Relaxed point defects in TlCa2Cl5 (Cmcm)

Each is one defect in a periodic cell, named by the atoms that it adds and removes. Nearby atoms may have rearranged, and its site needn't be the most stable one. Unless it was free, the lattice is the bulk crystal's, which may come from another functional.

Tl in place of one Cl atom (Ca12Cl29Tl7, charge -1, atomic moments summing to 0.4 μB), relaxed in r2SCAN+rVV10:
48
Lattice="-8.1626 -6.2362 0 8.1626 -6.2362 0 0 0 13.4539" pbc="T T T"
Cl -2.724 -8.171 0.527
Cl 2.725 -8.171 0.526
Cl 0 -2.005 0.67
Ca -5.455 -7.984 0.809
Ca 5.456 -7.984 0.81
Ca 0.001 -8.104 0.855
Cl 0.001 -5.577 1.689
Cl -5.517 -5.444 1.665
Cl 5.519 -5.444 1.665
Tl -2.794 -5.703 3.275
Tl 2.796 -5.703 3.277
Cl 0.001 -8.981 3.402
Cl -2.785 -2.64 3.382
Cl 2.786 -2.64 3.382
Tl 0.001 -12.013 3.534
Cl 0.001 -5.581 5.141
Cl -5.342 -5.445 5.118
Cl 5.345 -5.444 5.118
Ca -5.431 -7.987 5.942
Ca 5.434 -7.988 5.941
Ca 0.002 -8.086 5.954
Cl 0.001 -1.976 6.139
Cl -2.723 -8.158 6.218
Cl 2.725 -8.158 6.217
Cl 0.001 -10.692 6.78
Cl -2.702 -4.234 7.141
Cl 2.705 -4.234 7.14
Ca 0.002 -4.368 7.535
Ca -5.442 -4.307 7.672
Ca 5.444 -4.307 7.672
Cl -5.483 -6.88 8.389
Cl 5.485 -6.88 8.388
Tl 0.002 -8.9 9.296
Tl -2.375 -6.723 9.698
Tl 2.379 -6.722 9.701
Cl 0.002 -3.661 10.096
Tl 0.001 -0.099 10.084
Cl -4.593 -3.522 10.153
Cl 4.597 -3.523 10.153
Cl -5.53 -6.889 11.824
Cl 0 -6.945 11.845
Cl 5.531 -6.89 11.824
Ca -5.378 -4.354 12.592
Ca 5.379 -4.354 12.593
Ca 0.001 -4.375 12.696
Cl 0.001 -10.468 12.95
Cl -2.693 -4.276 13.199
Cl 2.694 -4.276 13.199

Tl in place of one Cl atom (Ca12Cl29Tl7, charge -3, atomic moments summing to 0.3 μB), relaxed in r2SCAN+rVV10:
48
Lattice="-8.1626 -6.2362 0 8.1626 -6.2362 0 0 0 13.4539" pbc="T T T"
Cl -2.713 -8.133 0.543
Cl 2.713 -8.132 0.541
Cl 0 -1.92 0.702
Ca -5.437 -7.867 0.807
Ca 5.438 -7.868 0.807
Ca 0.001 -8.065 0.902
Cl -5.503 -5.324 1.61
Cl 5.504 -5.325 1.61
Cl 0.001 -5.52 1.718
Tl -2.807 -5.614 3.342
Tl 2.808 -5.614 3.344
Cl -2.837 -2.546 3.368
Cl 2.838 -2.546 3.368
Cl 0.002 -8.867 3.497
Tl 0.001 -11.862 3.603
Cl 0.001 -5.651 5.133
Cl -5.354 -5.417 5.131
Cl 5.356 -5.414 5.132
Ca -5.436 -7.951 5.955
Ca 5.439 -7.949 5.955
Cl 0.001 -2.026 6.009
Ca 0.002 -8.096 6.216
Cl -2.726 -8.188 6.28
Cl 2.73 -8.187 6.282
Cl 0.002 -10.76 6.764
Cl -2.684 -4.229 6.897
Cl 2.685 -4.23 6.9
Ca 0 -4.412 7.561
Ca -5.389 -4.309 7.872
Ca 5.392 -4.307 7.873
Cl -5.539 -6.923 8.385
Cl 5.541 -6.922 8.384
Tl -1.927 -6.986 9.368
Tl 1.937 -6.99 9.377
Tl 0.002 -9.529 9.538
Cl -3.996 -3.793 10.106
Cl 3.999 -3.796 10.109
Cl 0.005 -3.668 10.113
Tl 0 -0.266 10.159
Cl -5.445 -6.821 11.837
Cl 5.447 -6.822 11.837
Cl 0 -6.893 11.888
Ca -5.375 -4.212 12.35
Ca 5.375 -4.213 12.354
Ca 0 -4.323 12.698
Cl 0 -10.418 13.02
Cl -2.687 -4.181 13.313
Cl 2.687 -4.181 13.314

Tl in place of one Ca atom (Ca11Cl30Tl7, charge +1), relaxed in r2SCAN+rVV10:
48
Lattice="-8.1626 -6.2362 0 8.1626 -6.2362 0 0 0 13.4539" pbc="T T T"
Cl -2.68 -8.166 0.512
Cl 2.681 -8.166 0.514
Cl 0.001 -2.027 0.602
Ca -5.445 -8.062 0.834
Ca 5.447 -8.063 0.835
Tl 0.001 -8.018 0.779
Cl -0.002 -5.617 1.636
Cl -5.451 -5.514 1.656
Cl 5.451 -5.514 1.656
Cl 0.003 -8.98 3.158
Tl -0.001 -12.192 3.358
Cl -2.735 -2.757 3.368
Cl 2.735 -2.756 3.368
Tl -2.829 -5.819 3.458
Tl 2.823 -5.818 3.454
Cl -0.001 -5.534 5.042
Cl -5.488 -5.531 5.075
Cl 5.483 -5.531 5.073
Ca -5.447 -8.084 5.926
Ca -0.001 -8.055 5.908
Ca 5.444 -8.085 5.925
Cl -2.716 -8.195 6.177
Cl 2.713 -8.194 6.179
Cl -0.001 -1.967 6.208
Cl -0.002 -10.487 7.21
Cl -2.73 -4.289 7.229
Cl 2.727 -4.288 7.23
Ca -5.452 -4.379 7.539
Ca -0.002 -4.409 7.516
Ca 5.449 -4.38 7.537
Cl -5.444 -6.936 8.386
Cl -0.001 -6.948 8.394
Cl 5.444 -6.937 8.385
Tl -2.801 -6.644 10.023
Tl 2.803 -6.641 10.023
Tl 0 -0.418 10.029
Cl -2.71 -9.711 10.101
Cl 2.709 -9.708 10.102
Cl 0 -3.485 10.073
Cl 0.001 -7.016 11.846
Cl -5.468 -6.943 11.821
Cl 5.468 -6.944 11.821
Ca -5.412 -4.399 12.641
Ca 0 -4.362 12.599
Ca 5.413 -4.4 12.641
Cl -2.707 -4.263 12.965
Cl 2.708 -4.263 12.965
Cl 0.001 -10.402 13.068

Tl in place of one Ca atom (Ca11Cl30Tl7, charge -1), relaxed in r2SCAN+rVV10:
48
Lattice="-8.1626 -6.2362 0 8.1626 -6.2362 0 0 0 13.4539" pbc="T T T"
Cl -2.878 -8.12 0.292
Cl 2.872 -8.123 0.309
Cl -0.002 -1.868 0.301
Ca -5.496 -8.06 0.75
Ca 5.492 -8.059 0.751
Tl -0.006 -8.146 1.17
Cl -5.515 -5.51 1.628
Cl 5.515 -5.508 1.627
Cl -0.003 -5.123 1.732
Tl -2.654 -5.8 3.199
Tl 2.65 -5.803 3.192
Cl -2.72 -2.735 3.329
Cl 2.72 -2.736 3.328
Tl 0 -12.284 3.413
Cl 0.02 -9.452 3.872
Cl -5.409 -5.553 5.063
Cl 0.001 -5.606 5.095
Cl 5.412 -5.552 5.06
Ca -5.413 -8.083 5.907
Ca 5.412 -8.081 5.908
Ca 0.002 -8.094 6.089
Cl 0 -1.98 6.138
Cl -2.718 -8.222 6.263
Cl 2.721 -8.215 6.287
Cl -2.705 -4.274 7.213
Cl 2.705 -4.275 7.214
Cl 0 -10.487 7.492
Ca -5.421 -4.438 7.536
Ca 0 -4.369 7.537
Ca 5.421 -4.437 7.532
Cl -5.44 -6.968 8.36
Cl 5.446 -6.966 8.359
Cl -0.007 -6.865 8.461
Cl -2.848 -9.716 10.061
Cl 2.843 -9.713 10.063
Cl 0.001 -3.437 10.066
Tl -0.002 -0.3 10.128
Tl -2.698 -6.654 10.248
Tl 2.695 -6.65 10.23
Cl -5.477 -6.898 11.748
Cl 5.467 -6.901 11.747
Cl 0.003 -6.907 11.818
Cl -0.003 -10.628 12.597
Ca -5.472 -4.352 12.63
Ca 0 -4.396 12.608
Ca 5.467 -4.356 12.627
Cl -2.72 -4.295 12.93
Cl 2.719 -4.297 12.933

Tl in place of one Ca atom (Ca11Cl30Tl7, charge -2, atomic moments summing to 0.4 μB), loosely relaxed in r2SCAN+rVV10:
48
Lattice="-8.1626 -6.2362 0 8.1626 -6.2362 0 0 0 13.4539" pbc="T T T"
Cl 0.028 -1.595 0.018
Cl -2.856 -8.093 0.07
Cl 2.882 -8.051 0.162
Ca -5.453 -7.991 0.711
Ca 5.51 -7.999 0.669
Cl -5.502 -5.461 1.613
Cl 5.598 -5.453 1.553
Tl -0.246 -7.403 1.906
Cl -0.031 -4.343 1.91
Tl 2.587 -5.838 2.9
Cl -2.965 -2.489 3.243
Tl -0.016 -12.454 3.34
Cl 2.947 -2.593 3.279
Tl -2.69 -5.744 3.384
Cl 0.024 -9.662 3.872
Cl 0.081 -5.845 5.055
Cl -5.592 -5.658 5.125
Cl 5.49 -5.639 5.068
Ca -5.405 -8.188 5.897
Ca 5.396 -8.173 5.875
Cl -0.005 -2.211 6.008
Ca 0.016 -8.298 6.102
Cl 2.721 -8.361 6.316
Cl -2.705 -8.34 6.275
Cl -2.694 -4.406 7.147
Cl 2.707 -4.396 7.175
Ca 0.008 -4.551 7.493
Ca 5.415 -4.568 7.538
Cl 0.002 -10.597 7.615
Ca -5.403 -4.57 7.578
Cl 5.466 -7.097 8.336
Cl -5.434 -7.106 8.363
Cl -0.002 -7.02 8.497
Cl -2.961 -9.745 10.005
Cl 2.948 -9.745 10.046
Cl 0.026 -3.584 10.02
Tl 0.018 -0.39 10.19
Tl -2.601 -6.699 10.462
Tl 2.592 -6.714 10.466
Cl -5.436 -6.808 11.71
Cl 5.453 -6.84 11.668
Cl 0.001 -6.798 12.108
Cl 0.009 -10.464 12.354
Ca -5.501 -4.282 12.643
Ca 5.515 -4.316 12.574
Ca 0.013 -4.238 12.669
Cl -2.714 -4.221 12.865
Cl 2.735 -4.258 12.968
